Relaxed structures: P6222 NbSi2(0001) on P-3m1 CaO2H2(0001)

4 cells of NbSi2(0001) on 7 of CaO2H2(0001), with [11-20] along [5-4-10]; the film is strained by −1.2% and −1.2% in the plane and +0.7% along its normal. The learned potential PET-MAD placed the film on the substrate, for up to three pairs of terminations. DFT then relaxed up to 6 Å on each side of the interface, with the rest of the substrate held and the rest of the film rigid, and the same atoms of each slab alone.

The interface (28 Ca, 56 H, 24 Nb, 56 O and 48 Si atoms), relaxed in r2SCAN+rVV10:
212
Lattice="-1.7863 9.2819 0 -7.1452 -6.1879 0 0 0 44.8" pbc="T T F"
H -7.137 -2.073 6.719
H -3.564 -2.073 6.719
H -5.351 1.021 6.719
H -1.778 1.021 6.719
H -7.137 4.114 6.719
H -3.564 4.114 6.719
H -1.778 7.208 6.719
O -7.141 -2.071 7.676
O -3.569 -2.071 7.676
O -5.355 1.023 7.676
O -1.782 1.023 7.676
O -7.141 4.117 7.676
O -3.569 4.117 7.676
O -1.782 7.21 7.676
Ca -5.354 -3.103 8.809
Ca -7.14 -0.009 8.809
Ca -3.567 -0.009 8.809
Ca -8.926 3.085 8.809
Ca -5.354 3.085 8.809
Ca -1.781 3.085 8.809
Ca -3.567 6.179 8.809
O -7.14 -4.133 9.96
O -5.354 -1.039 9.96
O -1.781 -1.039 9.96
O -7.14 2.055 9.96
O -3.567 2.055 9.96
O -5.354 5.149 9.96
O -1.781 5.149 9.96
H -7.145 -4.136 10.921
H -5.359 -1.042 10.921
H -1.786 -1.042 10.921
H -7.145 2.052 10.921
H -3.573 2.052 10.921
H -5.359 5.146 10.921
H -1.786 5.146 10.921
H -7.147 -2.063 11.501
H -3.575 -2.063 11.501
H -5.361 1.031 11.501
H -1.788 1.031 11.501
H -7.147 4.125 11.501
H -3.575 4.125 11.501
H -1.788 7.219 11.501
O -7.145 -2.063 12.463
O -3.573 -2.063 12.463
O -5.359 1.031 12.463
O -1.786 1.031 12.463
O -7.145 4.125 12.463
O -3.573 4.125 12.463
O -1.786 7.219 12.463
Ca -5.359 -3.094 13.611
Ca -7.145 0 13.611
Ca -3.573 0 13.611
Ca 0 0 13.611
Ca -5.359 3.094 13.611
Ca -1.786 3.094 13.611
Ca -3.573 6.188 13.611
O -7.145 -4.125 14.761
O -5.359 -1.031 14.761
O -1.786 -1.031 14.761
O -7.145 2.063 14.761
O -3.573 2.063 14.761
O -5.359 5.157 14.761
O -1.786 5.157 14.761
H -7.145 -4.125 15.728
H -5.359 -1.031 15.728
H -1.786 -1.031 15.728
H -7.145 2.063 15.728
H -3.573 2.063 15.728
H -5.359 5.157 15.728
H -1.786 5.157 15.728
H -7.145 -2.063 16.225
H -3.573 -2.063 16.225
H -5.359 1.031 16.225
H -1.786 1.031 16.225
H -7.145 4.125 16.225
H -3.573 4.125 16.225
H -1.786 7.219 16.225
O -7.145 -2.063 17.192
O -3.573 -2.063 17.192
O -5.359 1.031 17.192
O -1.786 1.031 17.192
O -7.145 4.125 17.192
O -3.573 4.125 17.192
O -1.786 7.219 17.192
Ca -5.359 -3.094 18.341
Ca -7.145 0 18.341
Ca -3.573 0 18.341
Ca 0 0 18.341
Ca -5.359 3.094 18.341
Ca -1.786 3.094 18.341
Ca -3.573 6.188 18.341
O -7.145 -4.125 19.49
O -5.359 -1.031 19.49
O -1.786 -1.031 19.49
O -7.145 2.063 19.49
O -3.573 2.063 19.49
O -5.359 5.157 19.49
O -1.786 5.157 19.49
H -7.284 -4.169 20.443
H -5.351 -0.838 20.435
H -5.243 5.07 20.443
H -1.789 -1.065 20.451
H -7.169 2.067 20.452
H -3.556 2.092 20.453
H -1.73 5.143 20.451
H -1.786 1.021 20.889
H -5.38 1.07 20.907
H -3.527 4.168 20.893
H -1.755 7.186 20.87
H -5.381 -4.444 21.489
H -4.144 -2.379 21.483
H -6.525 -2.322 21.492
O -1.711 1.068 21.848
O -1.762 7.218 21.833
O -5.384 0.962 21.864
O -3.605 4.176 21.853
O -6.882 -2.176 22.374
O -3.804 -2.186 22.363
O -7.136 4.429 22.36
Ca -3.52 0.03 23.034
Ca -8.894 3.079 22.97
Ca -5.361 3.07 23.013
Ca -3.562 6.229 23.005
Ca -7.162 -0.006 23.067
Ca -1.788 3.119 23.056
Ca -5.333 -3.075 24.007
O -1.708 -0.999 24.015
O -7.151 2.026 24.049
O -3.566 2.085 23.974
O -1.862 5.2 24.041
O -7.551 -3.978 24.745
O -5.062 -0.536 24.743
O -5.147 4.681 24.739
H -5.457 0.338 24.927
H -3.647 2.074 24.946
H -4.188 4.629 24.895
H -1.699 -1.003 24.987
H -7.157 2.204 25.004
H -1.704 5.13 25.001
H -0.665 1.321 25.054
Nb -4.493 -0.517 26.971
Nb -0.846 2.638 27.033
Nb -5.345 4.207 27.007
Si -7.221 -1.002 27.101
Si -1.778 0.068 27.123
Si -4.429 6.877 27.142
Si -5.351 -3.001 27.191
Si -6.198 1.645 27.153
Si -3.577 2.101 27.15
Si -7.964 3.566 27.15
Si -2.655 4.667 27.158
Nb -1.772 7.298 27.213
Si -6.67 -3.358 29.288
Si -5.802 -0.676 29.265
Si -3.1 -0.258 29.289
Si -7.53 1.284 29.318
Si -2.236 2.439 29.285
Si -6.688 3.981 29.285
Si -4.005 4.38 29.282
Si -3.15 7.078 29.321
Nb -4.003 -2.78 29.366
Nb -0.431 0.317 29.36
Nb -4.878 1.849 29.376
Nb -1.331 4.954 29.373
Si -7.061 -4.571 31.533
Nb -6.234 -2.011 31.511
Si -3.488 -1.477 31.538
Si -7.955 0.071 31.539
Si -5.409 0.549 31.535
Nb -2.662 1.089 31.515
Nb -7.126 2.633 31.518
Si -4.38 3.161 31.54
Si -1.839 3.647 31.536
Si -6.303 5.196 31.536
Nb -3.559 5.725 31.518
Si -2.728 8.291 31.533
Si -5.368 -3.094 33.723
Si -7.102 -0.925 33.728
Nb -4.448 -0.462 33.726
Si -1.795 0 33.723
Si -6.261 1.547 33.723
Si -3.529 2.168 33.728
Nb -0.875 2.632 33.726
Si -7.995 3.715 33.728
Nb -5.341 4.179 33.726
Si -2.688 4.641 33.723
Si -4.422 6.809 33.728
Nb -1.768 7.273 33.726
Si -6.64 -3.34 35.922
Nb -4.004 -2.78 35.903
Si -5.833 -0.675 35.924
Si -3.068 -0.246 35.922
Nb -0.431 0.314 35.903
Si -7.534 1.301 35.922
Nb -4.897 1.861 35.903
Si -2.26 2.419 35.924
Si -6.726 3.966 35.924
Si -3.961 4.395 35.922
Nb -1.324 4.955 35.903
Si -3.153 7.06 35.924
Si -7.128 -4.537 38.12
Nb -6.238 -2.01 38.064
Si -3.555 -1.443 38.12
Si -8.021 0.104 38.12
Si -5.349 0.525 38.119
Nb -2.665 1.084 38.064
Nb -7.131 2.631 38.064
Si -4.448 3.198 38.12
Si -1.776 3.619 38.119
Si -6.242 5.166 38.119
Nb -3.558 5.724 38.064
Si -2.67 8.26 38.119

The strained slab of P6222 NbSi2(0001) alone (24 Nb and 48 Si atoms), relaxed in r2SCAN+rVV10:
72
Lattice="-1.7863 9.2819 0 -7.1452 -6.1879 0 0 0 24" pbc="T T F"
Si -5.336 -3.054 6.468
Si -7.113 -0.987 6.466
Nb -4.438 -0.469 6.544
Si -1.762 0.031 6.468
Si -6.225 1.59 6.467
Si -3.542 2.117 6.466
Nb -0.863 2.616 6.544
Si -8.001 3.658 6.467
Nb -5.328 4.176 6.544
Si -2.65 4.675 6.466
Si -4.432 6.761 6.467
Nb -1.755 7.262 6.544
Si -6.639 -3.369 8.681
Nb -3.989 -2.791 8.723
Si -5.805 -0.668 8.68
Si -3.067 -0.274 8.681
Nb -0.416 0.301 8.723
Si -7.532 1.272 8.681
Nb -4.882 1.85 8.724
Si -2.233 2.425 8.68
Si -6.697 3.973 8.68
Si -3.959 4.367 8.681
Nb -1.309 4.942 8.724
Si -3.125 7.066 8.68
Si -7.054 -4.581 10.903
Nb -6.221 -2.018 10.889
Si -3.482 -1.487 10.903
Si -7.948 0.06 10.903
Si -5.387 0.544 10.902
Nb -2.649 1.076 10.889
Nb -7.114 2.623 10.889
Si -4.375 3.154 10.903
Si -1.815 3.637 10.902
Si -6.28 5.185 10.902
Nb -3.541 5.717 10.889
Si -2.708 8.278 10.902
Si -5.354 -3.104 13.095
Si -7.087 -0.935 13.1
Nb -4.434 -0.471 13.098
Si -1.781 -0.01 13.095
Si -6.247 1.537 13.095
Si -3.515 2.159 13.1
Nb -0.861 2.623 13.098
Si -7.981 3.706 13.1
Nb -5.327 4.17 13.098
Si -2.674 4.631 13.095
Si -4.408 6.8 13.1
Nb -1.754 7.264 13.098
Si -6.626 -3.349 15.293
Nb -3.989 -2.79 15.275
Si -5.818 -0.684 15.296
Si -3.053 -0.255 15.293
Nb -0.417 0.304 15.275
Si -7.519 1.292 15.293
Nb -4.883 1.851 15.275
Si -2.246 2.41 15.296
Si -6.711 3.957 15.296
Si -3.947 4.386 15.293
Nb -1.31 4.945 15.275
Si -3.139 7.051 15.296
Nb -6.223 -2.02 17.436
Nb -2.651 1.074 17.436
Nb -7.117 2.621 17.436
Nb -3.544 5.715 17.436
Si -7.113 -4.546 17.492
Si -3.541 -1.452 17.492
Si -8.007 0.095 17.492
Si -5.335 0.515 17.491
Si -4.434 3.189 17.492
Si -1.762 3.609 17.491
Si -6.228 5.156 17.491
Si -2.655 8.25 17.491
